Relaxed structures: P21/m HfSe3(001) on R-3 MnTiO3(10-14)

2 cells of HfSe3(001) on 1 of MnTiO3(10-14), with [100] along [1-210]; the film is strained by +1.5% and −4.9% in the plane and +1.1% along its normal. The learned potential PET-MAD placed the film on the substrate, for up to three pairs of terminations. DFT then relaxed up to 6 Å on each side of the interface, with the rest of the substrate held and the rest of the film rigid, and the same atoms of each slab alone.

The interface (12 Hf, 14 Mn, 42 O, 36 Se and 14 Ti atoms), relaxed in r2SCAN+rVV10:
118
Lattice="5.113 0 0 0 7.5555 0 0 0 60.48" pbc="T T F"
O 1.53 0.276 7.267
O 4.293 1.34 7.921
O 0.657 5.157 7.958
Ti 0.183 6.928 8.239
Mn 0.107 3.09 8.388
Ti 2.657 0.873 8.543
Mn 2.469 4.791 8.811
O 1.964 2.699 8.913
O 3.449 6.571 8.851
O 1.034 7.467 9.752
O 4.101 3.838 9.866
O 3.276 1.127 10.613
O 1.705 4.784 10.68
Ti 2.577 2.808 10.907
Mn 2.579 6.68 10.922
Mn 0.014 0.623 11.346
Ti 0.009 4.409 11.354
O 0.872 2.477 11.622
O 4.415 6.118 11.648
O 3.574 3.412 12.392
O 1.557 7.299 12.568
O 4.236 0.664 13.303
O 0.68 4.62 13.262
Mn 0 2.523 13.636
Ti 0 6.348 13.576
Mn 2.557 4.114 14.009
Ti 2.557 0.289 14.068
O 3.433 5.972 14.342
O 1.876 2.017 14.383
O 0.999 6.893 15.077
O 4.114 3.204 15.331
O 3.237 0.525 16.025
O 1.679 4.124 16.066
Ti 2.557 2.253 16.339
Mn 2.557 5.983 16.399
Mn 0 0.018 16.772
Ti 0 3.749 16.832
O 0.877 1.877 17.105
O 4.433 5.477 17.146
O 3.556 2.798 17.84
O 1.557 6.664 18.094
O 4.236 0.029 18.829
O 0.68 3.985 18.788
Ti 0 5.713 19.102
Mn 0 1.887 19.162
Mn 2.557 3.479 19.535
Ti 2.557 7.209 19.595
O 1.876 1.381 19.909
O 3.433 5.337 19.868
O 1 6.251 20.591
O 4.107 2.568 20.874
O 3.241 7.446 21.545
O 1.672 3.482 21.612
Ti 2.559 1.607 21.868
Mn 2.558 5.332 21.918
Mn 5.096 6.903 22.287
Ti 5.109 3.126 22.375
O 0.86 1.215 22.584
O 4.429 4.838 22.667
O 3.543 2.132 23.388
O 1.53 6.069 23.55
O 0.623 3.279 24.346
O 4.192 6.928 24.462
Mn 0.05 1.171 24.557
Ti 5.012 5.074 24.693
Mn 2.491 2.796 25.071
Ti 2.381 6.553 25.095
O 3.373 4.62 25.339
O 1.878 0.781 25.364
O 1.014 5.603 26.01
Se 2.834 3.047 28.137
Se 2.936 6.859 28.102
Se 0.114 3.236 28.268
Se 0.188 7.034 28.413
Hf 4.018 1.29 29.848
Hf 4.032 5.065 29.826
Se 1.465 1.288 30.909
Se 1.472 5.053 30.893
Se 4.02 3.177 31.806
Se 4.013 6.941 31.811
Hf 1.464 3.171 32.871
Hf 1.464 6.949 32.871
Se 2.637 1.18 34.482
Se 0.281 1.372 34.472
Se 2.637 4.958 34.482
Se 0.281 5.15 34.472
Se 4.007 3.043 37.737
Se 4.007 6.821 37.737
Se 1.667 3.298 37.754
Se 1.667 7.076 37.754
Hf 2.843 1.281 39.371
Hf 2.843 5.059 39.371
Se 0.289 1.28 40.419
Se 0.289 5.058 40.419
Se 2.848 3.172 41.332
Se 2.848 6.95 41.332
Hf 0.294 3.171 42.388
Hf 0.294 6.949 42.388
Se 1.466 1.18 44
Se 4.223 1.372 43.99
Se 1.466 4.958 44
Se 4.223 5.15 43.99
Se 2.837 3.043 47.255
Se 0.496 3.298 47.272
Se 2.837 6.821 47.255
Se 0.496 7.076 47.272
Hf 1.673 1.281 48.889
Hf 1.673 5.059 48.889
Se 4.228 1.28 49.944
Se 4.228 5.058 49.944
Se 1.672 3.171 50.845
Se 1.672 6.949 50.845
Hf 4.228 3.168 51.93
Hf 4.228 6.946 51.93
Se 0.31 1.286 53.5
Se 3.029 1.271 53.502
Se 3.029 5.049 53.502
Se 0.31 5.064 53.5

The strained slab of P21/m HfSe3(001) alone (12 Hf and 36 Se atoms), relaxed in r2SCAN+rVV10:
48
Lattice="5.113 0 0 0 7.5555 0 0 0 38.4" pbc="T T F"
Se 2.882 3.119 6.452
Se 0.014 6.896 6.453
Se 0.152 3.119 6.686
Se 2.743 6.897 6.682
Hf 4.003 1.23 8.17
Hf 4.003 5.009 8.17
Se 1.446 1.23 9.238
Se 1.446 5.008 9.238
Se 3.995 3.118 10.142
Se 4.01 6.897 10.143
Hf 1.446 3.121 11.206
Hf 1.446 6.898 11.206
Se 2.619 1.129 12.818
Se 0.263 1.321 12.807
Se 2.619 4.907 12.818
Se 0.263 5.099 12.807
Se 3.989 2.993 16.072
Se 1.649 3.247 16.089
Se 3.989 6.77 16.072
Se 1.649 7.025 16.089
Hf 2.825 1.23 17.706
Hf 2.825 5.008 17.706
Se 0.271 1.229 18.754
Se 0.271 5.007 18.754
Se 2.83 3.121 19.667
Se 2.83 6.899 19.667
Hf 0.276 3.121 20.724
Hf 0.276 6.898 20.724
Se 1.448 1.129 22.335
Se 4.205 1.321 22.325
Se 1.448 4.907 22.335
Se 4.205 5.099 22.325
Se 2.819 2.993 25.59
Se 0.478 3.247 25.607
Se 2.819 6.77 25.59
Se 0.478 7.025 25.607
Hf 1.655 1.23 27.224
Hf 1.655 5.008 27.224
Se 4.21 1.23 28.279
Se 4.21 5.008 28.279
Se 1.654 3.121 29.18
Se 1.654 6.898 29.18
Hf 4.21 3.117 30.265
Hf 4.21 6.895 30.265
Se 0.292 1.235 31.835
Se 3.011 1.22 31.837
Se 0.292 5.013 31.835
Se 3.011 4.998 31.837
